Relaxed structures: Al0.625Ga0.375P/AlAs0.3125P0.6875 on GaAs0.1875P0.8125(001)

Each layer is strained to the substrate's lattice, and an alloy is one quasirandom cell.

A superlattice of the two layers (Al41As9Ga7P39), relaxed in r2SCAN:
96
Lattice="7.7442 0 0 0 7.7442 0 0 0 33.0131" pbc="T T T"
Al 0.001 0.004 0.706
Al 3.872 0.043 0.672
Ga 3.883 3.837 0.683
Al 7.738 3.868 0.723
P 5.799 0.008 2.05
P 1.946 0.008 2.05
P 1.949 3.865 2.053
P 5.8 3.865 2.068
Al 1.939 1.938 3.418
Al 5.806 1.934 3.421
Al 1.947 5.808 3.403
Al 5.798 5.811 3.406
P 0 1.936 4.768
P 3.873 1.935 4.773
P 0 5.809 4.751
P 3.873 5.81 4.769
Ga 3.872 3.873 6.124
Ga 7.743 3.876 6.12
Al 0.002 7.741 6.118
Ga 3.874 7.743 6.127
P 1.935 3.874 7.476
P 5.808 3.874 7.476
P 1.936 7.743 7.476
P 5.81 7.743 7.475
Al 1.935 1.936 8.825
Ga 5.805 1.937 8.828
Al 1.936 5.808 8.827
Ga 5.804 5.807 8.83
P 0 1.934 10.183
P 3.869 1.934 10.185
P 0 5.81 10.183
P 3.869 5.81 10.184
Al 7.741 0 11.54
Al 0 3.872 11.531
Ga 3.871 3.873 11.535
Al 3.875 7.743 11.546
P 1.933 3.874 12.896
P 5.81 3.873 12.885
P 1.934 7.742 12.901
P 5.81 7.742 12.904
Al 5.807 1.947 14.244
Al 1.936 1.938 14.254
Al 1.933 5.805 14.261
Al 5.811 5.797 14.252
P 3.877 1.947 15.605
P 7.738 1.949 15.607
P 3.877 5.796 15.609
P 7.738 5.795 15.626
Al 3.908 0 16.94
Al 7.707 0.01 16.954
Al 3.874 3.871 16.986
Al 7.742 3.861 17.001
P 5.8 0.01 18.34
As 1.943 0.01 18.358
P 1.944 3.86 18.36
P 5.8 3.861 18.359
Al 5.767 1.927 19.731
Al 1.938 5.766 19.743
Al 5.805 5.816 19.691
Al 1.979 1.975 19.782
P 3.89 1.931 21.17
As 7.729 1.931 21.165
As 3.889 5.812 21.169
As 7.727 5.813 21.166
Al 3.875 0.039 22.596
Al 7.743 0.002 22.631
Al 3.921 3.832 22.565
Al 7.696 3.87 22.6
P 1.945 0.006 23.981
P 5.8 0.005 23.981
As 1.945 3.867 23.98
P 5.8 3.866 23.984
Al 5.808 1.938 25.346
Al 5.803 5.805 25.338
Al 1.936 1.895 25.391
Al 1.942 5.849 25.383
P 3.888 1.936 26.723
P 7.729 1.935 26.723
P 3.888 5.808 26.723
P 7.729 5.808 26.725
Al 3.922 -0.001 28.069
Al 7.694 0.006 28.078
Al 3.875 3.872 28.088
Al 7.741 3.865 28.096
As 1.943 0.009 29.466
P 5.801 0.009 29.483
P 1.942 3.861 29.455
P 5.802 3.863 29.46
Al 1.935 5.762 30.845
Al 5.808 5.8 30.813
Al 5.767 1.944 30.854
Al 1.979 1.981 30.885
P 3.881 1.945 32.279
As 7.737 1.945 32.276
As 3.88 5.806 32.276
As 7.735 5.799 32.281
